Relaxed structures: V(110) on SrHfO3(001) (orthorhombic perovskite structure)

The metal film is strained to fit the substrate, and the learned potential PET-MAD placed it. DFT then relaxed the substrate's upper half and the film's two nearest planes, with the rest of the film rigid.

The substrate's slab alone (8 Hf, 24 O and 8 Sr atoms), relaxed in r2SCAN+rVV10:
40
Lattice="5.781 0 0 0 8.1393 0 0 0 29.8111" pbc="T T F"
O 3.882 4.115 5.5
O 3.882 8.093 5.5
O 0.201 2.034 6.038
Sr 2.749 2.035 6.189
Sr 2.731 6.104 6.349
Hf 5.54 0.048 6.476
Hf 5.539 4.021 6.476
O 0.145 6.104 6.472
O 1.655 0.17 7.608
O 1.655 3.899 7.608
O 4.643 0.25 8.194
O 4.643 3.819 8.194
O 3.046 6.104 8.876
Sr 0.161 2.034 9.342
Hf 2.835 4.086 9.261
Sr 5.63 6.104 9.323
Hf 2.835 8.123 9.261
O 2.79 2.035 9.632
O 1.257 4.371 10.546
O 1.257 7.838 10.546
O 4.138 4.354 10.942
O 4.138 7.855 10.942
O 5.692 2.035 11.835
Sr 3.054 2.035 12.122
Sr 2.739 6.104 12.148
Hf 5.729 4.083 12.213
Hf 5.729 8.126 12.213
O 0.154 6.104 12.589
O 1.761 0.246 13.274
O 1.761 3.824 13.274
O 4.559 0.173 13.871
O 4.559 3.896 13.871
Hf 2.656 0.048 14.992
Hf 2.656 4.021 14.992
O 3.042 6.104 14.992
Sr 5.629 6.104 15.121
Sr 5.644 2.035 15.298
O 3.095 2.035 15.433
O 1.001 4.117 15.972
O 1.001 8.092 15.972

The strained film alone (32 V atoms), relaxed in r2SCAN+rVV10:
32
Lattice="5.781 0 0 0 8.1393 0 0 0 29.8111" pbc="T T F"
V 1.093 1.133 17.931
V 3.984 1.133 17.931
V 2.538 3.168 17.931
V 5.429 3.168 17.931
V 1.093 5.203 17.931
V 3.984 5.203 17.931
V 2.538 7.238 17.931
V 5.429 7.238 17.931
V 2.536 1.133 20.041
V 5.427 1.133 20.041
V 1.091 3.167 20.041
V 3.982 3.167 20.041
V 2.536 5.202 20.041
V 5.427 5.202 20.041
V 1.091 7.237 20.041
V 3.982 7.237 20.041
V 1.089 1.131 22.199
V 3.98 1.131 22.199
V 2.535 3.166 22.199
V 5.425 3.166 22.199
V 1.089 5.2 22.199
V 3.98 5.2 22.199
V 2.535 7.235 22.199
V 5.425 7.235 22.199
V 2.535 1.131 24.303
V 5.425 1.131 24.303
V 1.089 3.166 24.303
V 3.98 3.166 24.303
V 2.535 5.2 24.303
V 5.425 5.2 24.303
V 1.089 7.235 24.303
V 3.98 7.235 24.303
